Relaxed structures: Mn2Rh3Ge

Films of Mn2Rh3Ge with (11-20) faces were cut to different thicknesses. Each has the bulk's composition, and bare surfaces. Indices refer to the conventional cell of the ordered crystal (P-3m1). The in-plane lattice was held at the bulk's, and all atoms relaxed.

Mn2Rh3Ge (P-3m1), spin-polarized, relaxed in r2SCAN:
{"group": "P-3m1", "cell": {"a": 4.267, "c": 5.247}, "sites": [["Ge", "1b", 0, 0, 0.5], ["Mn", "2d", "1/3", "2/3", 0.1607], ["Rh", "1a", 0, 0, 0], ["Rh", "2d", "1/3", "2/3", 0.6605]]}

The (11-20) surface of Mn2Rh3Ge (P-3m1), 4.2 Å film, spin-polarized, relaxed in PBEsol:
12
Lattice="5.1993 0 0 0 7.3327 0 0 0 15.1169" pbc="T T F"
Mn 4.34 1.214 6.394
Mn 0.86 6.118 6.394
Ge 2.6 3.666 6.489
Rh 1.737 1.257 6.618
Rh 3.462 6.075 6.618
Rh 0 3.666 6.654
Rh 0 0 8.463
Rh 3.462 2.409 8.499
Rh 1.737 4.924 8.499
Ge 2.6 0 8.628
Mn 0.86 2.452 8.723
Mn 4.34 4.881 8.723

The (11-20) surface of Mn2Rh3Ge (P-3m1), 4.2 Å film, spin-polarized, relaxed in r2SCAN:
12
Lattice="5.2472 0 0 0 7.3911 0 0 0 15.1169" pbc="T T F"
Mn 4.389 1.22 6.337
Mn 0.858 6.171 6.337
Rh 1.755 1.295 6.599
Ge 2.624 3.696 6.556
Rh 3.493 6.096 6.599
Rh 0 3.696 6.653
Rh 0 0 8.464
Rh 3.493 2.4 8.518
Rh 1.755 4.991 8.518
Ge 2.624 0 8.56
Mn 0.858 2.476 8.78
Mn 4.389 4.915 8.78

The (11-20) surface of Mn2Rh3Ge (P-3m1), 6.4 Å film, spin-polarized, relaxed in PBEsol:
18
Lattice="5.1993 0 0 0 7.3327 0 0 0 17.2338" pbc="T T F"
Mn 4.356 1.205 6.413
Mn 0.843 6.128 6.413
Ge 2.6 3.666 6.497
Rh 1.74 1.26 6.65
Rh 0 3.666 6.602
Rh 3.459 6.073 6.65
Rh 0 0 8.617
Ge 2.6 0 8.617
Mn 0.841 2.45 8.617
Rh 3.473 2.461 8.617
Rh 1.727 4.872 8.617
Mn 4.358 4.882 8.617
Rh 1.74 1.26 10.584
Rh 0 3.666 10.632
Rh 3.459 6.073 10.584
Ge 2.6 3.666 10.736
Mn 4.356 1.205 10.82
Mn 0.843 6.128 10.82

The (11-20) surface of Mn2Rh3Ge (P-3m1), 6.4 Å film, spin-polarized, relaxed in r2SCAN:
18
Lattice="5.2472 0 0 0 7.3911 0 0 0 17.2338" pbc="T T F"
Mn 4.428 1.213 6.371
Mn 0.819 6.178 6.371
Rh 0 3.696 6.524
Ge 2.624 3.696 6.532
Rh 1.809 1.265 6.626
Rh 3.438 6.126 6.626
Rh 0 0 8.617
Ge 2.624 0 8.617
Mn 0.826 2.481 8.617
Rh 3.498 2.477 8.617
Rh 1.749 4.914 8.617
Mn 4.421 4.91 8.617
Rh 1.809 1.265 10.607
Rh 3.438 6.126 10.607
Rh 0 3.696 10.71
Ge 2.624 3.696 10.702
Mn 4.428 1.213 10.863
Mn 0.819 6.178 10.863

The (11-20) surface of Mn2Rh3Ge (P-3m1), 8.5 Å film, spin-polarized, relaxed in PBEsol:
24
Lattice="5.1993 0 0 0 7.3327 0 0 0 19.3507" pbc="T T F"
Mn 4.344 1.217 6.416
Mn 0.855 6.115 6.416
Ge 2.6 3.666 6.486
Rh 0 3.666 6.61
Rh 1.74 1.259 6.655
Rh 3.459 6.074 6.655
Rh 0 0 8.607
Ge 2.6 0 8.625
Mn 0.834 2.455 8.617
Mn 4.366 4.878 8.617
Rh 3.46 2.447 8.656
Rh 1.739 4.885 8.656
Rh 1.739 1.219 10.694
Mn 4.366 1.211 10.734
Rh 0 3.666 10.744
Ge 2.6 3.666 10.725
Mn 0.834 6.121 10.734
Rh 3.46 6.114 10.694
Rh 0 0 12.741
Rh 3.459 2.408 12.696
Rh 1.74 4.925 12.696
Ge 2.6 0 12.865
Mn 0.855 2.449 12.935
Mn 4.344 4.884 12.935

The (11-20) surface of Mn2Rh3Ge (P-3m1), 8.5 Å film, spin-polarized, relaxed in r2SCAN:
24
Lattice="5.2472 0 0 0 7.3911 0 0 0 19.3507" pbc="T T F"
Mn 4.41 1.22 6.352
Mn 0.837 6.171 6.352
Rh 0 3.696 6.527
Ge 2.624 3.696 6.525
Rh 1.801 1.271 6.613
Rh 3.446 6.12 6.613
Rh 0 0 8.567
Ge 2.624 0 8.614
Mn 0.824 2.48 8.614
Rh 3.476 2.47 8.638
Rh 1.772 4.921 8.638
Mn 4.423 4.911 8.614
Rh 1.772 1.225 10.713
Mn 4.423 1.215 10.736
Ge 2.624 3.696 10.737
Mn 0.824 6.176 10.736
Rh 3.476 6.166 10.713
Rh 0 3.696 10.783
Rh 3.446 2.425 12.737
Rh 1.801 4.966 12.737
Rh 0 0 12.823
Ge 2.624 0 12.826
Mn 0.837 2.475 12.999
Mn 4.41 4.916 12.999
